KLaSn2O6 (C2/m)

KLaSn2O6 was built from KLaTi2O6 (C2/m; itself a constructed crystal) by replacing Ti by Sn.

The geometry is from r2SCAN (our DFT code, 500 eV cutoff) under symmetry constraints. Single-point runs followed with the hybrid DD-r2SCANH+SOC (our DFT code). Values from the hybrid HSE06 (our DFT code) and PBEsol (our DFT code) follow a separate relaxation.

Computing times, on virtual CPUs of a shared Intel Xeon server
Method | k-points | One run
r2SCAN (our DFT code) | 5×5×4 | 3 min on 1 CPU
PBEsol (our DFT code) | 5×5×4 | 1.8 min on 1 CPU
TM (VASP) | 5×5×4 | not given
r2SCAN+D3(BJ) (our DFT code) | 5×5×4 | 4.6 min on 1 CPU
DD-r2SCANH+SOC (our DFT code) | 3×3×3 | 6.7 min on 4 CPUs
HSE06 (our DFT code) | 3×3×3 | 1.8 min on 1 CPU
One run is the wall time to compute the 10-atom cell from scratch, at fixed geometry with those k-points, plus any analysis of its bands, orbitals and charges, which differs between methods. One run of DD-r2SCANH+SOC (our DFT code) leaves out the run for its permittivity. Semilocal runs correct the energies, forces and stresses of HSE06 (our DFT code) for a coarse k-mesh, and a single run's time leaves them out.

DD-r2SCANH is a dielectric-dependent global hybrid on r2SCAN, whose share of exact exchange is 1/ε∞. By the cell's electronic permittivity in r2SCAN, 1/ε∞ is 31.4%. The HSE06 k-mesh is coarse, which can put its gap about 0.05 eV off.

The crystal is monoclinic, C2/m (No. 12), with a = 11.793 Å, b = 5.661 Å, c = 6.045 Å, β = 111.8°. Its sites are O 4i (0.6238, 0, 0.281), 8j (0.3563, 0.249, 0.178); K 2a (0, 0, 0); Sn 4i (0.7226, 0, 0.090); La 2d (0, 1/2, 1/2). K has 4 O at 2.72 Å; La has 6 O at 2.30 to 2.49 Å; Sn has 5 O at 1.92 to 2.09 Å.

At 0 K, r2SCAN finds a vibration that is very soft or unstable, though HSE06 finds no imaginary vibration at the zone centre.

Band gap (eV): r2SCAN gives 3.21, HSE06 gives 4.32, PBEsol gives 2.68, DD-r2SCANH+SOC gives 5.85
Formation energy (eV/atom): r2SCAN gives −2.202, HSE06 gives −2.061, PBEsol gives −2.069
Volume per atom (Å³): r2SCAN gives 18.73, HSE06 gives 18.63, PBEsol gives 18.58
Bulk modulus (GPa): HSE06 gives 93, PBEsol gives 88
Harmonic-mean electron mass (m_e): r2SCAN gives 0.469, HSE06 gives 0.456, PBEsol gives 0.460
Mean electronic permittivity: r2SCAN gives 3.18, PBEsol gives 3.46
Shear modulus (GPa): HSE06 gives 35, PBEsol gives 32
Debye temperature from elasticity (K): HSE06 gives 348, PBEsol gives 334

In r2SCAN the gap is nearly direct; the valence edge is mainly O p.